Relaxed surfaces of Pb2As2O7 (Imma)

Miller indices refer to the conventional cell with roughly a = 7.1 Å, b = 9.8 Å, c = 7.5 Å. A slab's termination, or an adsorbate's site, needn't be the most stable one. Unless it was free, the lattice is the bulk crystal's, which may come from another functional.

A (121) slab (12 As, 42 O and 12 Pb atoms), relaxed in r2SCAN with the first 28 atoms held:
66
Lattice="7.197 0 0 -0.3636 10.4095 0 0 0 27.1207" pbc="T T F"
O 5.987 1.037 11.298
O 5.336 3.516 11.277
O 1.431 0.661 12.032
O 6.612 9.071 12.163
O 3.721 1.8 12.481
O 4.014 8.681 12.472
As 1.963 2.423 12.599
As 5.562 2.423 12.599
Pb 1.782 7.628 12.599
As 5.38 7.628 12.599
O 0.206 3.045 12.717
O 6.747 6.574 12.726
O 4.148 6.184 13.035
O 2.496 4.184 13.166
O 5.788 1.329 13.92
O 5.137 3.808 13.899
O 1.949 1.739 14.337
Pb 0.158 4.965 14.395
As 3.757 4.965 14.395
Pb -0.023 10.17 14.395
Pb 3.575 10.17 14.395
O 5.564 8.192 14.453
O 2.377 6.122 14.891
O 1.725 8.601 14.87
O 5.017 5.746 15.624
O 3.366 3.746 15.755
O 0.767 3.357 16.064
O 0.111 6.885 16.073
O 1.708 8.618 7.564
Pb 6.798 9.517 7.631
O 3.975 7.565 8.242
O 6.682 7.436 8.399
As 2.257 7.614 8.783
O 5.273 5.197 9.004
O 1.873 6.014 9.003
As 5.294 6.88 9.108
O 0.816 0.025 9.6
O 5.308 9.452 9.656
Pb 3.051 0.425 10.33
O 2.243 8.413 10.274
Pb 0.007 4.625 10.563
As 6.413 10.112 10.732
Pb 3.486 4.846 10.809
O 5.167 6.983 10.82
O 2.01 2.977 10.913
As 2.178 2.549 15.825
As 5.479 7.425 16.094
As 2.107 7.549 16.268
O 3.818 8.085 16.272
Pb 5.687 2.381 16.454
O 2.971 1.426 16.746
O 6.112 9.019 16.694
O 0.14 0.882 16.794
O 1.758 8.784 17.525
O 2.152 6.321 17.613
O 5.378 6.632 17.801
Pb 0.161 5.28 17.868
As 6.189 10.207 17.988
O 5.156 0.781 18.076
Pb 2.77 0.277 18.666
O 5.077 8.975 19.188
O 0.149 10.24 19.201
As 5.411 7.336 19.399
Pb 2.049 7.636 19.577
O -0.207 6.831 19.8
O 4.202 6.631 20.27

A (100) slab (12 As, 42 O and 12 Pb atoms), relaxed in r2SCAN with the first 26 atoms held:
66
Lattice="7.5407 0 0 0 9.9347 0 0 0 25.1979" pbc="T T F"
Pb 1.885 2.484 10.803
As 5.656 2.484 10.803
As 1.885 7.451 10.803
Pb 5.656 7.451 10.803
O 4.352 1.2 11.181
O 4.352 3.767 11.181
O 3.189 6.168 11.181
O 3.189 8.734 11.181
Pb 0 0 12.599
As 3.77 0 12.599
O 2.25 0.826 12.599
O 6.35 2.484 12.599
O 2.25 4.141 12.599
Pb 0 4.967 12.599
As 3.77 4.967 12.599
O 5.291 5.793 12.599
O 1.191 7.451 12.599
O 5.291 9.109 12.599
O 4.352 1.2 14.017
O 4.352 3.767 14.017
O 3.189 6.168 14.017
O 3.189 8.734 14.017
Pb 1.885 2.484 14.395
As 5.656 2.484 14.395
As 1.885 7.451 14.395
Pb 5.656 7.451 14.395
Pb 6.953 7.451 7.204
As 5.89 2.484 7.559
O 7.019 1.161 7.726
O 7.019 3.806 7.726
O 0.933 5.888 7.824
O 0.933 9.014 7.824
Pb 3.228 5.388 8.49
Pb 3.228 9.514 8.49
O 6.114 5.938 8.909
O 6.114 8.964 8.909
As 0.035 0.038 9.014
As 0.035 4.929 9.014
O 5.01 2.484 9.113
O 2.617 7.451 9.194
O 1.639 0.915 9.29
O 1.639 4.052 9.29
O 6.972 1.184 10.48
O 6.972 3.783 10.48
O 0.566 6.154 10.528
O 0.566 8.748 10.528
O 6.972 1.184 14.718
O 6.972 3.783 14.718
O 0.566 6.154 14.67
O 0.566 8.748 14.67
O 1.639 0.915 15.908
O 1.639 4.052 15.908
O 2.617 7.451 16.004
O 5.01 2.484 16.085
As 0.035 0.038 16.184
As 0.035 4.929 16.184
O 6.114 5.938 16.289
O 6.114 8.964 16.289
Pb 3.228 5.388 16.708
Pb 3.228 9.514 16.708
O 0.933 5.888 17.374
O 0.933 9.014 17.374
O 7.019 1.161 17.472
O 7.019 3.806 17.472
As 5.89 2.484 17.639
Pb 6.953 7.451 17.994

A (121) slab (12 As, 42 O and 12 Pb atoms), relaxed in r2SCAN with the first 24 atoms held:
66
Lattice="7.197 0 0 -0.3636 10.4095 0 0 0 25.0661" pbc="T T F"
O 5.017 5.746 10.671
O 3.366 3.746 10.802
O 0.767 3.357 11.111
O 0.111 6.885 11.12
As 2.134 2.303 11.238
Pb 5.732 2.303 11.238
As 1.952 7.508 11.238
As 5.55 7.508 11.238
O 3.5 1.249 11.365
O 3.793 8.13 11.356
O 0.902 0.86 11.674
O 6.083 9.269 11.806
O 1.527 8.893 12.539
O 2.178 6.414 12.56
Pb 0.328 4.846 13.035
Pb 3.927 4.846 13.035
O 5.536 6.824 12.977
As 0.147 10.05 13.035
Pb 3.745 10.05 13.035
O 2.318 2.867 13.093
O 6.327 0.798 13.53
O 5.676 3.277 13.509
O 1.771 0.422 14.264
O -0.245 8.831 14.395
O 3.457 2.054 7.144
O 4.338 8.443 7.129
O 0.651 2.483 7.171
O -0.225 9.105 7.346
O 6.642 6.469 7.418
Pb 2.383 7.22 7.486
As 5.259 2.559 7.556
As 5.849 7.912 7.683
As 2.075 2.645 7.93
O 4.105 6.063 8.197
O 2.337 4.269 8.37
O 5.567 1.275 8.657
O 4.995 3.758 8.933
Pb 0.003 5.161 9.313
O 2.077 1.727 9.417
Pb 3.595 9.995 9.433
Pb -0.039 10.22 9.392
As 3.721 5.024 9.511
O 5.603 8.223 9.49
O 1.716 8.543 9.799
O 2.307 6.122 9.978
As 2.267 2.172 14.804
O 0.55 2.822 14.801
O 3.985 1.497 14.859
As 6.098 2.196 14.87
O 4.224 8.257 14.942
As 5.799 7.742 15.201
O 2.789 3.857 15.332
O 6.275 6.123 15.275
Pb 2.24 7.305 15.644
O 6.293 0.812 16.072
O 5.516 3.161 16.194
Pb 0.441 10.103 16.344
O 2.002 1.609 16.497
O 6.299 8.316 16.749
O 3.681 5.872 16.785
O 2.098 9.151 16.947
As 2.733 4.466 16.994
Pb 4.146 1.307 17.338
O 1.191 4.999 17.29
Pb 6.046 5.048 17.34
O 3.479 3.465 18.093

A (211) slab (16 As, 56 O and 16 Pb atoms), relaxed in r2SCAN with the first 32 atoms held:
88
Lattice="7.197 0 0 -2.9065 12.129 0 0 0 26.6963" pbc="T T F"
O -1.203 6.022 11.266
O 3.231 0.049 11.359
O 3.926 4.526 11.507
O 0.632 0.502 11.564
O -0.545 9.676 12.158
O 2.096 10.5 12.156
As 1.999 1.098 12.442
Pb 5.597 1.098 12.442
Pb 0.545 7.163 12.442
Pb 4.144 7.163 12.442
O 6.192 3.826 12.728
O 1.636 4.65 12.726
O 3.365 1.695 13.32
O 4.362 9.8 13.376
O 0.767 2.148 13.524
O 2.294 8.304 13.618
O -1.092 11.839 13.794
As 0.375 3.916 13.984
Pb 3.974 3.916 13.984
As -1.078 9.98 13.984
As 2.521 9.98 13.984
O -1.064 8.122 14.173
O 2.747 11.656 14.349
O -0.016 5.684 14.443
O 4.582 6.137 14.647
O 0.68 10.161 14.591
O 6.312 3.182 15.241
O 1.756 4.006 15.239
Pb 0.205 0.669 15.525
Pb 3.804 0.669 15.525
As -1.248 6.733 15.525
Pb 2.351 6.733 15.525
O 2.584 11.711 6.783
O 3.757 5.706 7.073
O -1.752 9.852 7.127
Pb -0.104 1.011 7.398
O 4.567 2.967 7.364
O 0.884 10.026 7.501
O 2.171 0.212 7.799
Pb 5.129 7.601 7.843
As 4.224 4.436 8.04
Pb 0.72 4.79 8.026
As -0.607 10.674 7.976
As 2.512 10.658 8.13
O 1.229 6.932 8.324
O 3.012 9.012 8.27
O 3.96 11.5 8.824
O 5.556 4.997 8.979
O 2.804 4.093 9.085
Pb 3.679 1.557 9.342
As 2.247 7.568 9.505
O -0.668 10.228 9.699
O 1.746 11.169 9.695
O 3.925 7.386 9.76
O 0.529 4.207 10.253
O 5.55 2.761 10.416
O 1.347 8.643 10.526
O 2.036 6.185 10.769
As 5.916 4.347 10.947
Pb 4.424 10.442 10.929
As 2.22 4.321 11.031
As 0.711 10.447 11.027
O 2.266 2.489 11.104
O -1.552 10.311 15.637
O 2.858 9.587 15.821
O 3.969 3.429 16.406
O 0.088 7.386 16.475
O 4.682 7.621 16.573
O 1.956 1.751 16.781
O 5.821 5.416 16.757
As 5.705 3.588 17.014
As 2.072 3.49 17.075
As 3.769 8.966 17.189
Pb -0.03 9.656 17.205
O 5.707 1.794 17.27
O 0.317 3.736 17.532
O 2.355 5.234 17.508
O 2.509 8.165 17.94
O 1.344 11.907 17.981
O 4.81 9.876 18.095
Pb 0.183 5.874 18.42
O 5.388 4.028 18.687
As 5.365 0.831 18.782
O 2.454 3.127 18.798
O 6.875 0.348 19.199
Pb 2.216 0.889 19.18
Pb 3.589 4.883 19.49
O 4.42 1.543 19.955

A (011) slab (16 As, 56 O and 16 Pb atoms), relaxed in r2SCAN with the first 36 atoms held:
88
Lattice="7.197 0 0 0.0234 12.452 0 0 0 26.4329" pbc="T T F"
O 4.457 0.931 11.243
O 3.041 3.389 11.243
O 0.87 7.157 11.243
O 6.651 9.615 11.243
As 1.283 2.812 11.506
As 4.882 2.812 11.506
Pb 3.088 5.925 11.506
As 6.687 5.925 11.506
As 1.295 9.038 11.506
As 4.893 9.038 11.506
As 3.1 12.151 11.506
Pb 6.699 12.151 11.506
O 6.723 2.236 11.769
O 5.307 4.694 11.769
O 3.136 8.462 11.769
O 1.72 10.92 11.769
O 1.816 1.046 12.059
O 5.426 7.272 12.059
O 4.655 2.682 13.216
O 1.068 8.908 13.216
O 1.297 3.257 13.32
O 7.078 5.715 13.32
O 4.907 9.483 13.32
O 3.491 11.941 13.32
O 2.48 5.575 13.797
O 6.09 11.801 13.797
Pb 2.906 1.674 14.509
Pb 6.505 1.674 14.509
As 1.113 4.787 14.509
Pb 4.712 4.787 14.509
Pb 2.918 7.9 14.509
Pb 6.517 7.9 14.509
Pb 1.125 11.013 14.509
As 4.723 11.013 14.509
O 6.944 4 15.221
O 3.357 10.226 15.221
O 6.933 0.159 6.261
O 3.225 5.749 6.5
O 2.036 1.225 7.381
O 5.487 7.263 7.393
O 1.574 10.923 7.43
As 0.866 0.031 7.521
Pb 5.107 0.535 7.505
As 3.876 6.84 7.547
O 2.924 8.323 7.522
O 4.707 10.83 7.638
Pb 6.284 9.367 8.13
Pb 2.902 3.066 8.468
Pb 1.14 6.996 8.498
Pb 6.74 4.012 8.817
Pb 3.091 10.213 8.802
O 6.95 0.055 8.851
O 3.253 6.187 9.08
O 1.144 2.484 9.789
O 5.087 2.938 9.76
O 6.298 6.001 9.82
O 4.694 8.791 9.756
O 1.51 9.105 9.768
O 2.746 12.15 9.78
O 0.758 4.582 11.065
O 4.415 10.833 11.164
O 2.449 3.948 15.582
O 6.052 10.214 15.599
O 4.565 0.009 15.849
O 0.998 6.225 15.834
O 4.532 3.042 16.355
O 0.885 9.216 16.356
O 3.955 6.373 16.649
O 0.342 0.277 16.666
O 2.398 1.894 17.227
As 3.006 3.546 17.214
O 5.827 8.116 17.218
As 6.518 9.699 17.22
As 0.761 5.848 17.507
As 4.373 12.102 17.526
O 6.284 5.537 17.778
O 2.658 11.816 17.824
As 1.361 0.653 17.926
O 1.388 4.3 17.866
O 4.925 10.534 17.88
As 4.843 6.758 18.022
Pb 2.187 9.19 18.235
Pb 5.877 2.935 18.289
O 4.883 0.826 18.52
O 1.323 7.029 18.497
O 3.824 3.974 18.623
O 0.161 10.147 18.612
O 0.853 1.005 19.411
